Relaxed surfaces of Tm2Mn2Co15 (R-3m)

Miller indices refer to the conventional cell with roughly a = 8.3 Å, c = 12.2 Å. A slab's termination, or an adsorbate's site, needn't be the most stable one. Unless it was free, the lattice is the bulk crystal's, which may come from another functional.

A (10-11) slab with NH2 added as an adsorbate (60 Co, 2 H, 8 Mn, 1 N and 8 Tm atoms, net moment 120 μB), relaxed in RPBE with the first 53 atoms held:
79
Lattice="6.3447 0 0 1.5838 12.5901 0 0 0 27.8124" pbc="T T F"
Co 1.131 6.603 6.495
Co 4.851 1.475 7.445
Co 2.03 4.586 7.423
Tm 5.183 4.613 7.438
Co 5.589 7.724 7.426
Tm 5.982 10.823 7.475
Co 2.854 10.92 7.454
Co 3.188 6.83 7.734
Co 1.617 8.61 7.736
Co 2.349 0.495 7.76
Co 0.798 2.265 7.765
Co 3.192 2.803 8.497
Co 3.962 9.106 8.522
Mn 7.903 12.566 8.825
Mn 7.101 6.264 8.882
Co 3.968 0.695 9.498
Co 5.526 2.553 9.533
Co 1.198 3.836 9.52
Co 3.209 5.173 9.53
Co 4.75 7.004 9.54
Co 6.33 8.824 9.54
Co 1.977 10.148 9.523
Co 4.008 11.463 9.545
Mn 1.621 1.425 10.177
Mn 2.419 7.733 10.194
Co 5.561 4.899 10.506
Co 6.352 11.205 10.494
Co 5.536 0.904 11.317
Co 1.59 5.379 11.33
Co 6.331 7.197 11.339
Co 2.378 11.677 11.329
Tm 3.552 3.137 11.698
Co 6.714 3.156 11.724
Co 3.972 6.264 11.729
Tm 4.353 9.432 11.708
Co 7.507 9.451 11.727
Co 4.761 12.567 11.722
Co 1.183 1.047 12.652
Co 1.985 7.344 12.66
Co 5.54 2.126 13.583
Co 2.798 5.234 13.588
Tm 5.96 5.254 13.614
Co 6.335 8.414 13.59
Co 3.589 11.529 13.585
Tm 6.743 11.548 13.605
Co 3.182 1.193 13.973
Co 1.577 3.011 13.982
Co 3.977 7.487 13.995
Co 2.373 9.303 13.984
Co 3.951 3.492 14.807
Co 4.744 9.776 14.818
Mn 0.749 0.657 15.119
Mn 1.546 6.965 15.136
Co 4.769 1.387 15.778
Co 6.283 3.221 15.782
Co 1.966 4.558 15.79
Co 3.991 5.824 15.787
Co 5.543 7.693 15.811
Co 7.091 9.518 15.769
Co 2.778 10.834 15.799
Co 4.763 12.152 15.763
Mn 2.423 2.136 16.412
Mn 3.193 8.415 16.484
Co 6.312 5.597 16.825
Co 7.153 11.87 16.805
Co 2.364 6.133 17.531
Co 6.373 1.565 17.566
Co 7.155 7.9 17.552
Co 3.159 12.397 17.589
Co 3.905 0.587 17.843
Tm 5.12 10.133 17.835
Co 1.053 3.787 17.851
Co 4.647 6.917 17.87
Co 1.908 10.046 17.866
Tm 4.281 3.763 18.113
Co 2.202 1.93 18.858
N 3.378 2.972 20.109
H 3.915 2.349 20.721
H 2.828 3.573 20.731

A (10-11) slab (60 Co, 8 Mn and 8 Tm atoms, net moment 119.6 μB), relaxed in RPBE with the first 53 atoms held:
76
Lattice="6.3447 0 0 1.5838 12.5901 0 0 0 27.8124" pbc="T T F"
Co 1.131 6.603 6.495
Co 4.851 1.475 7.445
Co 2.03 4.586 7.423
Tm 5.183 4.613 7.438
Co 5.589 7.724 7.426
Tm 5.982 10.823 7.475
Co 2.854 10.92 7.454
Co 3.188 6.83 7.734
Co 1.617 8.61 7.736
Co 2.349 0.495 7.76
Co 0.798 2.265 7.765
Co 3.192 2.803 8.497
Co 3.962 9.106 8.522
Mn 7.903 12.566 8.825
Mn 7.101 6.264 8.882
Co 3.968 0.695 9.498
Co 5.526 2.553 9.533
Co 1.198 3.836 9.52
Co 3.209 5.173 9.53
Co 4.75 7.004 9.54
Co 6.33 8.824 9.54
Co 1.977 10.148 9.523
Co 4.008 11.463 9.545
Mn 1.621 1.425 10.177
Mn 2.419 7.733 10.194
Co 5.561 4.899 10.506
Co 6.352 11.205 10.494
Co 5.536 0.904 11.317
Co 1.59 5.379 11.33
Co 6.331 7.197 11.339
Co 2.378 11.677 11.329
Tm 3.552 3.137 11.698
Co 6.714 3.156 11.724
Co 3.972 6.264 11.729
Tm 4.353 9.432 11.708
Co 7.507 9.451 11.727
Co 4.761 12.567 11.722
Co 1.183 1.047 12.652
Co 1.985 7.344 12.66
Co 5.54 2.126 13.583
Co 2.798 5.234 13.588
Tm 5.96 5.254 13.614
Co 6.335 8.414 13.59
Co 3.589 11.529 13.585
Tm 6.743 11.548 13.605
Co 3.182 1.193 13.973
Co 1.577 3.011 13.982
Co 3.977 7.487 13.995
Co 2.373 9.303 13.984
Co 3.951 3.492 14.807
Co 4.744 9.776 14.818
Mn 0.749 0.657 15.119
Mn 1.546 6.965 15.136
Co 4.764 1.387 15.772
Co 6.305 3.215 15.783
Co 1.97 4.556 15.792
Co 3.985 5.839 15.78
Co 5.544 7.695 15.814
Co 7.089 9.518 15.768
Co 2.775 10.834 15.79
Co 4.765 12.159 15.773
Mn 2.413 2.127 16.428
Mn 3.193 8.415 16.488
Co 6.32 5.589 16.815
Co 7.136 11.874 16.792
Co 2.371 6.124 17.549
Co 6.327 1.559 17.578
Co 7.163 7.894 17.552
Co 3.135 12.37 17.578
Tm 5.114 10.156 17.84
Co 3.921 0.662 17.887
Co 1.134 3.804 17.89
Tm 4.334 3.779 17.88
Co 4.663 6.916 17.868
Co 1.9 10.06 17.86
Co 2.043 1.795 18.816
